Relaxed surfaces of AcAl3 (Cmcm)

Miller indices refer to the conventional cell with roughly a = 4.5 Å, b = 18.6 Å, c = 4.5 Å. A slab's termination, or an adsorbate's site, needn't be the most stable one. Unless it was free, the lattice is the bulk crystal's, which may come from another functional.

A (131) slab (8 Ac and 24 Al atoms), relaxed in r2SCAN:
32
Lattice="6.4239 0 0 1.5157 10.5738 0 0 0 25.8971" pbc="T T F"
Al 5.694 4.85 8.068
Al 7.438 9.106 8.257
Ac 2.441 6.104 8.479
Al 1.073 2.991 8.714
Al 3.926 2.993 8.737
Ac 4.028 10.426 8.834
Al 5.717 7.327 9.042
Al 5.727 1.032 9.139
Al 2.49 3.65 10.897
Al 4.044 7.833 11.014
Al 0.809 1.624 11.433
Al 4.224 1.635 11.439
Ac 5.696 4.766 11.446
Ac 7.257 9.063 11.655
Al 2.478 6.007 11.945
Al 4.053 10.234 12.204
Al 5.763 2.135 13.693
Al 0.914 6.362 13.952
Ac 2.559 3.306 14.242
Al 1.067 0.172 14.464
Al 4.076 0.16 14.458
Ac 4.12 7.604 14.451
Al 5.772 4.536 14.883
Al 7.326 8.719 15
Al 2.573 0.764 16.758
Al 4.099 5.042 16.855
Ac 5.789 1.944 17.063
Al 2.319 9.378 17.184
Al 5.89 9.377 17.16
Ac 0.952 6.266 17.419
Al 2.378 3.263 17.64
Al 4.122 7.52 17.829

A (100) slab (10 Ac and 30 Al atoms), relaxed in r2SCAN:
40
Lattice="4.4997 0 0 0 18.8255 0 0 0 24.9695" pbc="T T F"
Al 1.125 6.065 7.892
Al 1.125 8.751 7.927
Al 3.375 10.074 7.927
Al 3.375 12.76 7.892
Ac 1.125 2.274 8.038
Al 3.375 4.711 7.98
Al 1.125 14.115 7.98
Ac 3.375 16.552 8.038
Al 3.375 0.636 10.051
Ac 3.375 7.47 10.143
Ac 1.125 11.356 10.143
Al 1.125 18.19 10.051
Al 3.375 3.234 10.249
Al 1.125 15.591 10.249
Al 1.125 4.749 10.255
Al 3.375 14.076 10.255
Ac 1.125 1.942 12.485
Al 3.375 4.726 12.485
Al 1.125 6.219 12.485
Al 1.125 8.808 12.485
Al 3.375 10.017 12.485
Al 3.375 12.607 12.485
Al 1.125 14.1 12.485
Ac 3.375 16.883 12.485
Al 3.375 3.234 14.721
Al 1.125 4.749 14.714
Al 3.375 14.076 14.714
Al 1.125 15.591 14.721
Ac 3.375 7.47 14.827
Ac 1.125 11.356 14.827
Al 3.375 0.636 14.918
Al 1.125 18.19 14.918
Ac 1.125 2.274 16.932
Ac 3.375 16.552 16.932
Al 3.375 4.711 16.99
Al 1.125 8.751 17.043
Al 3.375 10.074 17.043
Al 1.125 14.115 16.99
Al 1.125 6.065 17.077
Al 3.375 12.76 17.077

A (110) slab (6 Ac and 18 Al atoms), relaxed in r2SCAN:
24
Lattice="4.4997 0 0 0 9.6879 0 0 0 28.2261" pbc="T T F"
Ac 1.125 7.523 8.123
Al 3.375 5.148 8.63
Al 1.125 3.81 8.837
Al 1.125 1.221 9.478
Al 3.375 9.63 9.656
Al 3.375 7.13 10.48
Al 1.125 5.639 10.844
Ac 3.375 2.985 11.421
Ac 1.125 8.878 12.324
Al 3.375 6.205 13.034
Al 1.125 4.754 13.364
Al 1.125 2.223 13.948
Al 3.375 1.031 14.278
Al 3.375 8.188 14.862
Al 1.125 6.737 15.192
Ac 3.375 4.065 15.902
Ac 1.125 0.27 16.805
Al 3.375 7.304 17.382
Al 1.125 5.813 17.746
Al 1.125 3.313 18.57
Al 3.375 2.033 18.748
Al 3.375 9.133 19.389
Al 1.125 7.795 19.596
Ac 3.375 5.419 20.104

A (150) slab (8 Ac and 24 Al atoms), relaxed in r2SCAN:
32
Lattice="4.4997 0 0 0 14.8316 0 0 0 26.004" pbc="T T F"
Al 3.375 14.669 8.147
Al 1.125 5.941 8.233
Al 3.375 12.075 8.171
Ac 3.375 8.404 8.478
Ac 1.125 2.293 8.797
Al 3.375 4.916 9.002
Al 1.125 10.952 8.958
Al 1.125 13.662 9.418
Al 3.375 0.508 10.824
Al 1.125 9.195 10.908
Al 3.375 3.232 11.114
Ac 1.125 5.782 11.612
Ac 3.375 11.914 11.564
Al 3.375 8.467 11.937
Al 1.125 14.433 12.023
Al 1.125 2.304 12.282
Al 3.375 4.124 13.722
Al 3.375 6.826 13.981
Al 1.125 12.792 14.067
Ac 3.375 0.645 14.392
Ac 1.125 9.345 14.44
Al 1.125 3.195 14.89
Al 3.375 12.064 15.096
Al 1.125 5.919 15.181
Al 3.375 7.597 16.586
Al 1.125 1.511 17.002
Al 3.375 10.306 17.046
Ac 3.375 4.134 17.207
Ac 1.125 12.855 17.526
Al 3.375 0.486 17.771
Al 1.125 9.183 17.833
Al 1.125 6.59 17.857
